Relaxed structures: P63/mmc Ti2AlC(0001) on Pm-3m Ti3AlN(111)

4 cells of Ti2AlC(0001) on 1 of Ti3AlN(111), with [1-210] along [10-1]; the film is strained by −4.8% and −4.8% in the plane and +2.5% along its normal. The learned potential PET-MAD placed the film on the substrate, for up to three pairs of terminations. DFT then relaxed up to 6 Å on each side of the interface, with the rest of the substrate held and the rest of the film rigid, and the same atoms of each slab alone.

The interface (13 Al, 8 C, 5 N and 31 Ti atoms), relaxed in r2SCAN+rVV10:
57
Lattice="5.8119 0 0 -2.9059 5.0332 0 0 0 38.4" pbc="T T F"
Al 2.914 1.683 7.361
Ti 0.007 1.688 7.538
Ti -1.438 4.198 7.543
Ti 1.454 4.198 7.535
N 0.001 0.005 8.676
Ti 1.453 0.842 9.848
Al 0.005 3.36 9.839
Ti 2.91 3.359 9.849
Ti 4.362 0.842 9.852
N 2.907 1.678 11.018
Al 0 0 12.199
Ti 2.906 0 12.199
Ti -1.453 2.517 12.199
Ti 1.453 2.517 12.199
N -0.002 3.355 13.381
Ti 0.002 1.675 14.557
Al 2.906 1.676 14.568
Ti -1.453 4.193 14.561
Ti 1.455 4.192 14.556
N 2.903 5.033 15.752
Ti 1.451 0.835 16.92
Ti 4.36 0.834 16.924
Ti 2.904 3.353 16.918
Al -0.003 3.354 16.983
N 2.902 1.677 18.111
Ti 2.901 0.038 19.41
Ti 1.478 2.499 19.405
Ti 4.321 2.498 19.41
Ti 5.808 0 19.48
C -0.005 3.355 20.602
C 1.45 0.84 20.656
C 4.353 0.84 20.656
C 2.901 3.354 20.656
Ti -0.004 1.688 21.824
Ti 2.903 1.677 21.842
Ti -1.447 4.188 21.824
Ti 1.44 4.189 21.824
Al 1.45 2.515 24.14
Al 4.356 2.515 24.14
Al -0.003 5.032 24.14
Al 2.903 5.032 24.14
Ti -0.002 1.677 26.43
Ti 2.904 1.677 26.43
Ti -1.455 4.193 26.43
Ti 1.451 4.193 26.43
C 1.452 0.837 27.62
C 4.358 0.837 27.62
C -0.001 3.354 27.62
C 2.905 3.354 27.62
Ti 1.452 2.515 28.817
Ti 4.358 2.515 28.817
Ti -0.001 5.032 28.817
Ti 2.905 5.032 28.817
Al 0.003 1.677 31.09
Al 2.909 1.677 31.09
Al -1.45 4.194 31.09
Al 1.456 4.194 31.09

The strained slab of P63/mmc Ti2AlC(0001) alone (8 Al, 8 C and 16 Ti atoms), relaxed in r2SCAN+rVV10:
32
Lattice="5.8119 0 0 -2.9059 5.0332 0 0 0 25.6" pbc="T T F"
Ti 2.896 0.002 6.968
Ti 5.802 0.002 6.968
Ti 1.443 2.519 6.968
Ti 4.349 2.519 6.968
C 1.44 0.843 8.152
C 4.346 0.843 8.152
C -0.013 3.36 8.152
C 2.893 3.36 8.152
Ti -0.014 1.683 9.355
Ti 2.892 1.683 9.355
Ti -1.467 4.199 9.355
Ti 1.439 4.199 9.355
Al 2.893 0.004 11.662
Al 5.799 0.004 11.662
Al 1.44 2.521 11.662
Al 4.346 2.521 11.662
Ti -0.011 1.682 13.951
Ti 2.894 1.682 13.951
Ti -1.464 4.199 13.951
Ti 1.442 4.199 13.951
C 1.442 0.842 15.141
C 4.348 0.842 15.141
C -0.011 3.359 15.141
C 2.895 3.359 15.141
Ti 2.895 0.004 16.338
Ti 5.801 0.004 16.338
Ti 1.442 2.52 16.338
Ti 4.348 2.52 16.338
Al -0.007 1.682 18.611
Al 2.899 1.682 18.611
Al -1.46 4.199 18.611
Al 1.446 4.199 18.611

The interface (13 Al, 8 C, 5 N and 31 Ti atoms), relaxed in r2SCAN+rVV10:
57
Lattice="5.8119 0 0 -2.9059 5.0332 0 0 0 38.4" pbc="T T F"
N 0.003 0.003 6.994
Ti 1.464 0.846 7.868
Ti 4.35 0.847 7.869
Ti 2.907 3.345 7.862
Al 0.004 3.359 7.972
N 2.908 1.681 9.096
Al 0.003 0.004 10.32
Ti 2.911 0.003 10.304
Ti -1.451 2.52 10.299
Ti 1.456 2.522 10.307
N 0.001 3.356 11.489
Ti -0.003 1.684 12.682
Al 2.906 1.68 12.673
Ti -1.451 4.196 12.679
Ti 1.449 4.197 12.682
N 0 0.003 13.867
Ti 1.454 0.84 15.04
Ti 4.36 0.839 15.043
Ti 2.906 3.355 15.038
Al 0 3.357 15.078
N 2.906 1.68 16.235
Al 0.001 0.001 17.445
Ti -1.442 2.528 17.394
Ti 1.439 2.527 17.391
Ti -0.003 5.021 17.395
Ti 1.462 0.837 19.796
Ti 4.362 0.837 19.798
Ti 2.912 3.349 19.795
Ti 0.004 3.353 19.829
C 0.006 1.675 21.039
C 2.911 1.674 21.029
C -1.447 4.191 21.04
C 1.458 4.19 21.039
Ti 2.912 0 22.215
Ti 1.462 2.511 22.215
Ti 4.362 2.511 22.215
Ti -2.901 5.03 22.209
Al 1.459 0.835 24.534
Al 4.365 0.835 24.534
Al 0.006 3.352 24.534
Al 2.912 3.352 24.534
Ti -1.446 2.513 26.824
Ti 1.46 2.513 26.824
Ti -2.899 5.03 26.824
Ti 0.007 5.03 26.824
C 0.008 1.673 28.014
C 2.914 1.673 28.014
C -1.445 4.19 28.014
C 1.461 4.19 28.014
Ti 1.461 0.835 29.211
Ti 4.367 0.835 29.211
Ti 0.008 3.351 29.211
Ti 2.914 3.351 29.211
Al -1.441 2.513 31.484
Al 1.465 2.513 31.484
Al -2.894 5.03 31.484
Al 0.012 5.03 31.484
